Relaxed structures: P-4m2 Si3Ge(112) [diamond structure (110)] on Fd-3m Si(110)

1 cell of Si3Ge(112) on 2 of Si(110), with [1-10] along [001]; the film is strained by −0.7% and −0.9% in the plane and +0.5% along its normal. The learned potential PET-MAD placed the film on the substrate, for up to three pairs of terminations. DFT then relaxed up to 6 Å on each side of the interface, with the rest of the substrate held and the rest of the film rigid, and the same atoms of each slab alone.

The strained slab of P-4m2 Si3Ge(112) [diamond structure (110)] alone (Ge12H4Si36), relaxed in r2SCAN+rVV10:
52
Lattice="0 5.431 0 -7.6806 0 0 0 0 38.4" pbc="T T F"
Ge -0.046 1.65 7.707
Si -3.838 1.475 7.962
Si -5.84 0.446 8.569
Si -1.879 0.385 8.596
Si -0.042 2.605 10.009
Si -3.835 2.721 9.969
Ge -5.814 4.045 10.044
Si -1.901 4.036 10.077
Si -0.014 1.339 11.994
Ge -3.859 1.377 11.973
Si -5.793 5.411 12.03
Si -1.92 5.412 12.007
Si -7.668 2.671 13.943
Si -3.883 2.699 13.974
Ge -1.927 4.048 13.966
Si -5.782 4.059 13.951
Si -3.871 1.344 15.9
Ge -0.015 1.332 15.915
Si -5.757 5.387 15.892
Si -1.972 5.414 15.922
Si -3.846 2.671 17.84
Si -1.959 4.059 17.849
Si -0.061 2.699 17.871
Ge -5.785 4.048 17.863
Ge -3.874 1.332 19.812
Si -0.048 1.344 19.797
Si -5.83 5.414 19.82
Si -1.934 5.387 19.789
Si -0.023 2.671 21.738
Si -5.818 4.059 21.746
Si -3.919 2.699 21.768
Ge -1.963 4.048 21.761
Si -3.907 1.344 23.694
Ge -0.051 1.332 23.709
Si -5.793 5.387 23.686
Si -2.008 5.414 23.717
Si -3.867 2.682 25.624
Si -1.98 4.062 25.638
Si -0.083 2.698 25.665
Ge -5.808 4.048 25.653
Ge -3.885 1.347 27.6
Si -0.056 1.341 27.578
Si -5.836 5.417 27.606
Si -1.949 5.397 27.571
Si -3.913 2.728 29.54
Si -0.026 2.673 29.505
Ge -1.952 4.043 29.523
Si -5.826 4.053 29.508
H -3.913 1.831 30.733
H -0.014 1.787 30.708
H -5.857 4.924 30.724
H -1.923 4.969 30.75
